Relaxed structures: Pnnm OsP2(010) on I4/mmm Ba4Sb2O(101)

7 cells of OsP2(010) on 2 of Ba4Sb2O(101), with [103] along [1-1-1]; the film is strained by −0.5% and −4.1% in the plane and +0.1% along its normal. The learned potential PET-MAD placed the film on the substrate, for up to three pairs of terminations. DFT then relaxed up to 6 Å on each side of the interface, with the rest of the substrate held and the rest of the film rigid, and the same atoms of each slab alone.

The interface (40 Ba, 10 O, 56 Os, 112 P and 20 Sb atoms), relaxed in r2SCAN+rVV10:
238
Lattice="2.6256 9.4861 0 -10.5025 0 0 0 0 61.44" pbc="T T F"
Ba -7.882 7.097 6.813
Ba -2.631 7.097 6.813
O -5.257 7.791 7.054
O -0.006 7.791 7.054
Ba -7.883 0.591 7.983
Ba -2.632 0.591 7.983
Sb -7.873 4.114 8.71
Sb -2.622 4.114 8.71
Ba -5.251 6.334 9.241
Ba 0.001 6.334 9.241
Sb -7.883 8.915 9.983
Sb -2.632 8.915 9.983
Ba -5.25 2.838 10.997
Ba 0.002 2.838 10.997
Ba -7.877 5.814 11.837
O -5.251 5.814 11.837
Ba -2.626 5.814 11.837
O 0 5.814 11.837
Ba -5.251 8.801 12.697
Ba 0 8.801 12.697
Sb -7.877 2.677 13.666
Sb -2.626 2.677 13.666
Ba -5.251 5.087 14.36
Ba 0 5.087 14.36
Sb -7.877 7.497 15.054
Sb -2.626 7.497 15.054
Ba -5.251 1.374 16.023
Ba 0 1.374 16.023
Ba -7.877 4.361 16.883
O -5.251 4.361 16.883
Ba -2.626 4.361 16.883
O 0 4.361 16.883
Ba -5.251 7.347 17.743
Ba 0 7.347 17.743
Sb -7.877 1.223 18.712
Sb -2.626 1.223 18.712
Ba -5.251 3.634 19.406
Ba 0 3.634 19.406
Sb -7.877 6.044 20.1
Sb -2.626 6.044 20.1
Ba -7.877 9.406 21.069
Ba -2.626 9.406 21.069
Ba -7.877 2.907 21.929
O -5.251 2.907 21.929
Ba -2.626 2.907 21.929
O 0 2.907 21.929
Ba -5.251 5.894 22.79
Ba 0 5.894 22.79
Sb -5.251 9.256 23.758
Sb 0 9.256 23.758
Ba -5.251 2.18 24.452
Ba 0 2.18 24.452
Sb -7.877 4.59 25.146
Sb -2.626 4.59 25.146
Ba -7.884 7.876 26.01
Ba -2.656 7.913 25.979
Ba -7.875 1.44 26.979
Ba -2.629 1.492 27.038
O -5.282 1.744 27.107
O 0.063 1.844 27.186
Ba -0.116 4.396 27.684
Ba -5.205 4.337 27.755
Sb -0.054 7.83 28.359
Sb -5.294 7.844 28.489
Ba -5.207 0.563 29.606
Ba -0.076 0.872 29.728
Sb -2.673 3.036 30.115
Ba -2.64 6.335 30.433
Ba -8.081 6.63 30.416
Sb -7.13 3.341 30.97
P -0.125 5.402 32.339
P 0.556 2.615 32.39
P -5.765 6.735 32.426
P -0.899 8.107 32.402
P -6.524 9.365 32.432
P -4.298 1.224 32.459
P -5.1 3.992 32.577
Os -7.873 1.746 33.24
Os -3.07 3.088 33.187
Os -8.636 4.422 33.217
Os -2.265 0.379 33.342
Os -3.819 5.801 33.323
Os 1.09 7.193 33.326
Os -4.52 8.518 33.354
P -0.968 2.224 33.948
P -1.702 4.912 33.892
P -5.829 0.846 33.99
P -7.352 6.287 33.952
P -2.455 7.617 33.987
P 2.435 8.99 33.987
P -6.636 3.552 34.066
P -3.004 0.187 35.431
P -8.643 1.524 35.387
P -3.769 2.884 35.376
P 1.099 4.252 35.372
P -4.514 5.592 35.447
P 0.371 6.946 35.435
P -5.257 8.307 35.439
Os -5.047 1.08 36.187
Os -0.164 2.437 36.162
Os -5.809 3.776 36.201
Os -0.923 5.132 36.163
Os -6.55 6.49 36.179
Os -1.661 7.846 36.185
Os -7.293 9.206 36.191
P -1.44 0.621 36.943
P -7.087 1.959 36.935
P -2.21 3.323 36.914
P -7.847 4.682 36.923
P -2.941 6.035 36.941
P 1.929 7.395 36.946
P -3.688 8.742 36.945
P -4.271 1.284 38.388
P 0.605 2.639 38.388
P -5.022 3.994 38.388
P -0.146 5.35 38.388
P -5.772 6.705 38.388
P -0.896 8.06 38.388
P -6.522 9.415 38.388
Os -2.243 0.397 39.141
Os -7.869 1.752 39.141
Os -2.993 3.107 39.141
Os -8.619 4.462 39.141
Os -3.743 5.817 39.141
Os 1.133 7.172 39.141
Os -4.493 8.527 39.141
P -5.837 0.857 39.897
P -0.961 2.212 39.897
P -6.587 3.568 39.897
P -1.711 4.923 39.897
P -7.338 6.278 39.897
P -2.461 7.633 39.897
P 2.415 8.988 39.897
P -3.024 0.176 41.336
P -8.651 1.531 41.336
P -3.774 2.886 41.336
P 1.102 4.242 41.336
P -4.525 5.597 41.336
P 0.352 6.952 41.336
P -5.275 8.307 41.336
Os -5.056 1.071 42.092
Os -0.18 2.427 42.092
Os -5.806 3.782 42.092
Os -0.93 5.137 42.092
Os -6.556 6.492 42.092
Os -1.68 7.847 42.092
Os -7.307 9.202 42.092
P -1.461 0.607 42.845
P -7.087 1.962 42.845
P -2.211 3.317 42.845
P -7.837 4.672 42.845
P -2.961 6.027 42.845
P 1.915 7.383 42.845
P -3.711 8.738 42.845
P -4.271 1.284 44.287
P 0.605 2.639 44.287
P -5.022 3.994 44.287
P -0.146 5.35 44.287
P -5.772 6.705 44.287
P -0.896 8.06 44.287
P -6.522 9.415 44.287
Os -2.243 0.397 45.04
Os -7.869 1.752 45.04
Os -2.993 3.107 45.04
Os -8.619 4.462 45.04
Os -3.743 5.817 45.04
Os 1.133 7.172 45.04
Os -4.493 8.527 45.04
P -5.837 0.857 45.796
P -0.961 2.212 45.796
P -6.587 3.568 45.796
P -1.711 4.923 45.796
P -7.338 6.278 45.796
P -2.461 7.633 45.796
P 2.415 8.988 45.796
P -3.024 0.176 47.235
P -8.651 1.531 47.235
P -3.774 2.886 47.235
P 1.102 4.242 47.235
P -4.525 5.597 47.235
P 0.352 6.952 47.235
P -5.275 8.307 47.235
Os -5.056 1.071 47.991
Os -0.18 2.427 47.991
Os -5.806 3.782 47.991
Os -0.93 5.137 47.991
Os -6.556 6.492 47.991
Os -1.68 7.847 47.991
Os -7.307 9.202 47.991
P -1.461 0.607 48.744
P -7.087 1.962 48.744
P -2.211 3.317 48.744
P -7.837 4.672 48.744
P -2.961 6.027 48.744
P 1.915 7.383 48.744
P -3.711 8.738 48.744
P -4.262 1.292 50.184
P 0.614 2.647 50.184
P -5.013 4.002 50.184
P -0.136 5.357 50.184
P -5.763 6.712 50.184
P -0.887 8.067 50.184
P -6.513 9.422 50.184
Os -2.247 0.392 50.929
Os -7.873 1.747 50.929
Os -2.997 3.102 50.929
Os -8.624 4.457 50.929
Os -3.748 5.812 50.929
Os 1.129 7.167 50.929
Os -4.498 8.523 50.929
P -5.836 0.853 51.69
P -0.96 2.208 51.69
P -6.586 3.563 51.69
P -1.71 4.918 51.69
P -7.337 6.273 51.69
P -2.46 7.629 51.69
P 2.416 8.984 51.69
P -3.057 0.162 53.153
P -8.683 1.517 53.153
P -3.807 2.872 53.153
P 1.069 4.227 53.153
P -4.557 5.582 53.153
P 0.319 6.938 53.153
P -5.307 8.293 53.153
Os -5.113 1.052 53.775
Os -0.237 2.407 53.775
Os -5.864 3.762 53.775
Os -0.987 5.117 53.775
Os -6.614 6.472 53.775
Os -1.738 7.827 53.775
Os -7.364 9.182 53.775
P -1.488 0.597 54.716
P -7.115 1.952 54.716
P -2.239 3.307 54.716
P -7.865 4.662 54.716
P -2.989 6.017 54.716
P 1.887 7.373 54.716
P -3.739 8.728 54.716

The strained slab of Pnnm OsP2(010) alone (56 Os and 112 P atoms), relaxed in r2SCAN+rVV10:
168
Lattice="2.6256 9.4861 0 -10.5025 0 0 0 0 35.84" pbc="T T F"
P -4.29 1.276 6.728
P 0.587 2.631 6.728
P -5.04 3.986 6.729
P -0.164 5.341 6.728
P -5.79 6.697 6.728
P -0.914 8.052 6.728
P -6.54 9.407 6.729
Os -2.287 0.371 7.69
Os -7.913 1.726 7.69
Os -3.037 3.081 7.69
Os -8.663 4.436 7.69
Os -3.787 5.791 7.69
Os 1.089 7.146 7.69
Os -4.537 8.502 7.69
P -5.817 0.849 8.302
P -0.941 2.204 8.302
P -6.567 3.559 8.302
P -1.691 4.914 8.302
P -7.317 6.27 8.302
P -2.441 7.625 8.302
P 2.435 8.98 8.302
P -3.001 0.172 9.769
P -8.628 1.527 9.769
P -3.752 2.882 9.769
P 1.125 4.237 9.77
P -4.502 5.592 9.77
P 0.375 6.947 9.769
P -5.252 8.302 9.769
Os -5.03 1.068 10.537
Os -0.154 2.423 10.537
Os -5.78 3.778 10.537
Os -0.904 5.133 10.537
Os -6.53 6.488 10.537
Os -1.654 7.843 10.537
Os -7.281 9.199 10.537
P -1.433 0.61 11.289
P -7.059 1.965 11.289
P -2.183 3.32 11.289
P -7.809 4.675 11.289
P -2.933 6.03 11.289
P 1.943 7.386 11.289
P -3.683 8.741 11.289
P -4.258 1.278 12.74
P 0.618 2.633 12.74
P -5.008 3.988 12.74
P -0.132 5.343 12.74
P -5.758 6.699 12.74
P -0.882 8.054 12.74
P -6.509 9.409 12.74
Os -2.229 0.39 13.493
Os -7.855 1.746 13.493
Os -2.979 3.101 13.493
Os -8.605 4.456 13.493
Os -3.729 5.811 13.493
Os 1.147 7.166 13.493
Os -4.479 8.521 13.493
P -5.824 0.851 14.249
P -0.948 2.206 14.249
P -6.574 3.562 14.249
P -1.698 4.917 14.249
P -7.324 6.272 14.249
P -2.448 7.627 14.249
P 2.428 8.982 14.249
P -3.011 0.17 15.688
P -8.637 1.525 15.688
P -3.761 2.88 15.688
P 1.115 4.235 15.688
P -4.511 5.59 15.688
P 0.365 6.946 15.688
P -5.261 8.301 15.688
Os -5.043 1.065 16.444
Os -0.167 2.421 16.444
Os -5.793 3.776 16.444
Os -0.917 5.131 16.444
Os -6.543 6.486 16.444
Os -1.667 7.841 16.444
Os -7.293 9.196 16.444
P -1.447 0.601 17.197
P -7.074 1.956 17.197
P -2.198 3.311 17.197
P -7.824 4.666 17.197
P -2.948 6.021 17.197
P 1.929 7.377 17.197
P -3.698 8.732 17.197
P -4.258 1.278 18.638
P 0.618 2.633 18.638
P -5.008 3.988 18.638
P -0.132 5.343 18.638
P -5.758 6.699 18.638
P -0.882 8.054 18.638
P -6.509 9.409 18.638
Os -2.229 0.39 19.392
Os -7.855 1.746 19.392
Os -2.979 3.101 19.392
Os -8.605 4.456 19.392
Os -3.729 5.811 19.392
Os 1.147 7.166 19.392
Os -4.479 8.521 19.392
P -5.824 0.851 20.148
P -0.948 2.206 20.148
P -6.574 3.562 20.148
P -1.698 4.917 20.148
P -7.324 6.272 20.148
P -2.448 7.627 20.148
P 2.428 8.982 20.148
P -3.011 0.17 21.587
P -8.637 1.525 21.587
P -3.761 2.88 21.587
P 1.115 4.235 21.587
P -4.511 5.59 21.587
P 0.365 6.946 21.587
P -5.261 8.301 21.587
Os -5.043 1.065 22.342
Os -0.167 2.421 22.342
Os -5.793 3.776 22.342
Os -0.917 5.131 22.342
Os -6.543 6.486 22.342
Os -1.667 7.841 22.342
Os -7.293 9.196 22.342
P -1.447 0.601 23.095
P -7.074 1.956 23.095
P -2.198 3.311 23.095
P -7.824 4.666 23.095
P -2.948 6.021 23.095
P 1.929 7.377 23.095
P -3.698 8.732 23.095
P -4.249 1.285 24.536
P 0.627 2.64 24.536
P -4.999 3.996 24.536
P -0.123 5.351 24.536
P -5.749 6.706 24.536
P -0.873 8.061 24.536
P -6.499 9.416 24.536
Os -2.234 0.386 25.281
Os -7.86 1.741 25.281
Os -2.984 3.096 25.281
Os -8.61 4.451 25.281
Os -3.734 5.806 25.281
Os 1.142 7.161 25.281
Os -4.484 8.516 25.281
P -5.823 0.847 26.042
P -0.947 2.202 26.042
P -6.573 3.557 26.042
P -1.697 4.912 26.042
P -7.323 6.267 26.042
P -2.447 7.623 26.042
P 2.429 8.978 26.042
P -3.043 0.156 27.504
P -8.669 1.511 27.504
P -3.793 2.866 27.504
P 1.083 4.221 27.504
P -4.543 5.576 27.504
P 0.333 6.931 27.504
P -5.294 8.287 27.504
Os -5.1 1.045 28.127
Os -0.224 2.401 28.127
Os -5.85 3.756 28.127
Os -0.974 5.111 28.127
Os -6.6 6.466 28.127
Os -1.724 7.821 28.127
Os -7.351 9.176 28.127
P -1.475 0.591 29.068
P -7.101 1.946 29.068
P -2.225 3.301 29.068
P -7.851 4.656 29.068
P -2.975 6.011 29.068
P 1.901 7.367 29.068
P -3.725 8.722 29.068

The interface (40 Ba, 10 O, 56 Os, 112 P and 20 Sb atoms), relaxed in r2SCAN+rVV10:
238
Lattice="2.6256 9.4861 0 -10.5025 0 0 0 0 61.44" pbc="T T F"
Ba -7.882 0.869 6.698
Ba -2.631 0.869 6.698
Sb -7.879 3.951 7.614
Sb -2.628 3.951 7.614
Ba -5.255 6.231 7.731
Ba -0.004 6.231 7.731
Sb -7.884 8.864 8.422
Sb -2.633 8.864 8.422
Ba -5.254 2.645 9.723
Ba -0.003 2.645 9.723
O -5.254 6.107 10.334
O -0.003 6.107 10.334
Ba -7.879 5.836 10.446
Ba -2.628 5.836 10.446
Ba -5.253 8.694 11.203
Ba -0.001 8.694 11.203
Sb -7.877 2.677 12.255
Sb -2.626 2.677 12.255
Ba -5.251 5.087 12.95
Ba 0 5.087 12.95
Sb -7.877 7.497 13.644
Sb -2.626 7.497 13.644
Ba -5.251 1.374 14.612
Ba 0 1.374 14.612
Ba -7.877 4.361 15.473
O -5.251 4.361 15.473
Ba -2.626 4.361 15.473
O 0 4.361 15.473
Ba -5.251 7.347 16.333
Ba 0 7.347 16.333
Sb -7.877 1.223 17.301
Sb -2.626 1.223 17.301
Ba -5.251 3.634 17.996
Ba 0 3.634 17.996
Sb -7.877 6.044 18.69
Sb -2.626 6.044 18.69
Ba -7.877 9.406 19.659
Ba -2.626 9.406 19.659
Ba -7.877 2.907 20.519
O -5.251 2.907 20.519
Ba -2.626 2.907 20.519
O 0 2.907 20.519
Ba -5.251 5.894 21.379
Ba 0 5.894 21.379
Sb -5.251 9.256 22.348
Sb 0 9.256 22.348
Ba -5.251 2.18 23.042
Ba 0 2.18 23.042
Sb -7.877 4.59 23.736
Sb -2.626 4.59 23.736
Ba -7.877 7.953 24.705
Ba -2.626 7.953 24.705
Ba -7.877 1.454 25.565
O -5.251 1.454 25.565
Ba -2.626 1.454 25.565
O 0 1.454 25.565
Ba -5.263 4.553 26.349
Ba 0.018 4.557 26.345
Sb -5.269 7.893 27.561
Sb 0.065 7.93 27.587
Ba -5.217 0.985 28.062
Ba 0.024 1.024 28.116
Sb -2.642 3.319 28.379
Sb -7.842 3.136 28.512
Ba -2.552 6.452 29.598
Ba -7.891 6.21 29.711
Ba -7.813 0.177 30.591
Ba -2.596 0.714 30.579
O -2.199 9.002 31.031
O -10.248 0.889 31.152
P -0.869 3.626 32.423
P -6.494 4.895 32.437
P -5.736 2.204 32.484
P -1.566 6.162 32.53
P -7.181 7.584 32.488
P -2.441 8.896 32.599
P -0.137 0.805 32.675
Os -2.084 1.818 33.419
Os -7.738 3.1 33.417
Os -2.893 4.428 33.437
Os -8.46 5.822 33.403
Os -3.584 7.1 33.39
Os 1.305 8.45 33.39
Os -6.986 0.39 33.452
P 0.682 4.003 34.035
P -4.972 5.303 34.026
P -0.739 9.402 34.009
P -9.026 1.291 34.099
P -4.207 2.612 34.063
P -0.048 6.644 34.064
P -5.647 8.006 34.071
P -1.368 1.941 35.544
P -7.005 3.292 35.514
P -2.136 4.641 35.528
P -7.742 5.993 35.511
P -2.857 7.339 35.506
P 2.01 8.703 35.519
P -6.248 0.577 35.56
Os -1.59 9.165 36.249
Os -9.847 1.039 36.282
Os -4.97 2.389 36.286
Os -0.092 3.756 36.281
Os -5.722 5.097 36.278
Os -0.836 6.456 36.287
Os -6.461 7.808 36.28
P -2.942 1.498 37.038
P -8.568 2.859 37.037
P -3.693 4.208 37.045
P 1.198 5.567 37.032
P -4.425 6.908 37.026
P 0.447 8.263 37.035
P -7.822 0.133 37.051
P -0.11 0.826 38.486
P -5.736 2.181 38.486
P -0.86 3.537 38.486
P -6.486 4.892 38.486
P -1.61 6.247 38.486
P -7.236 7.602 38.486
P -2.36 8.957 38.486
Os -7.015 0.359 39.239
Os -2.139 1.714 39.239
Os -7.765 3.069 39.239
Os -2.889 4.424 39.239
Os -8.515 5.779 39.239
Os -3.639 7.135 39.239
Os 1.237 8.49 39.239
P -9.047 1.253 39.995
P -4.17 2.608 39.995
P 0.706 3.963 39.995
P -4.921 5.319 39.995
P -0.044 6.674 39.995
P -5.671 8.029 39.995
P -0.795 9.384 39.995
P -6.233 0.579 41.434
P -1.357 1.934 41.434
P -6.983 3.29 41.434
P -2.107 4.645 41.434
P -7.734 6 41.434
P -2.858 7.355 41.434
P 2.019 8.71 41.434
Os -9.828 1.039 42.19
Os -4.952 2.394 42.19
Os -0.075 3.749 42.19
Os -5.702 5.104 42.19
Os -0.826 6.46 42.19
Os -6.452 7.815 42.19
Os -1.576 9.17 42.19
P -7.797 0.148 42.943
P -2.921 1.504 42.943
P -8.547 2.859 42.943
P -3.671 4.214 42.943
P 1.206 5.569 42.943
P -4.421 6.924 42.943
P 0.455 8.279 42.943
P -0.11 0.826 44.385
P -5.736 2.181 44.385
P -0.86 3.537 44.385
P -6.486 4.892 44.385
P -1.61 6.247 44.385
P -7.236 7.602 44.385
P -2.36 8.957 44.385
Os -7.015 0.359 45.138
Os -2.139 1.714 45.138
Os -7.765 3.069 45.138
Os -2.889 4.424 45.138
Os -8.515 5.779 45.138
Os -3.639 7.135 45.138
Os 1.237 8.49 45.138
P -9.047 1.253 45.894
P -4.17 2.608 45.894
P 0.706 3.963 45.894
P -4.921 5.319 45.894
P -0.044 6.674 45.894
P -5.671 8.029 45.894
P -0.795 9.384 45.894
P -6.233 0.579 47.333
P -1.357 1.934 47.333
P -6.983 3.29 47.333
P -2.107 4.645 47.333
P -7.734 6 47.333
P -2.858 7.355 47.333
P 2.019 8.71 47.333
Os -9.828 1.039 48.089
Os -4.952 2.394 48.089
Os -0.075 3.749 48.089
Os -5.702 5.104 48.089
Os -0.826 6.46 48.089
Os -6.452 7.815 48.089
Os -1.576 9.17 48.089
P -7.797 0.148 48.842
P -2.921 1.504 48.842
P -8.547 2.859 48.842
P -3.671 4.214 48.842
P 1.206 5.569 48.842
P -4.421 6.924 48.842
P 0.455 8.279 48.842
P -0.119 0.819 50.282
P -5.745 2.174 50.282
P -0.869 3.529 50.282
P -6.495 4.884 50.282
P -1.619 6.24 50.282
P -7.246 7.595 50.282
P -2.369 8.95 50.282
Os -7.01 0.364 51.028
Os -2.134 1.719 51.028
Os -7.761 3.074 51.028
Os -2.884 4.429 51.028
Os -8.511 5.784 51.028
Os -3.635 7.139 51.028
Os 1.242 8.495 51.028
P -9.048 1.258 51.788
P -4.171 2.613 51.788
P 0.705 3.968 51.788
P -4.922 5.323 51.788
P -0.045 6.678 51.788
P -5.672 8.033 51.788
P -0.796 9.389 51.788
P -6.201 0.594 53.251
P -1.325 1.949 53.251
P -6.951 3.304 53.251
P -2.075 4.659 53.251
P -7.701 6.014 53.251
P -2.825 7.369 53.251
P 2.051 8.725 53.251
Os -9.77 1.059 53.873
Os -4.894 2.414 53.873
Os -0.018 3.769 53.873
Os -5.644 5.124 53.873
Os -0.768 6.479 53.873
Os -6.394 7.835 53.873
Os -1.518 9.19 53.873
P -7.769 0.159 54.814
P -2.893 1.514 54.814
P -8.519 2.869 54.814
P -3.643 4.224 54.814
P 1.233 5.579 54.814
P -4.393 6.934 54.814
P 0.483 8.289 54.814
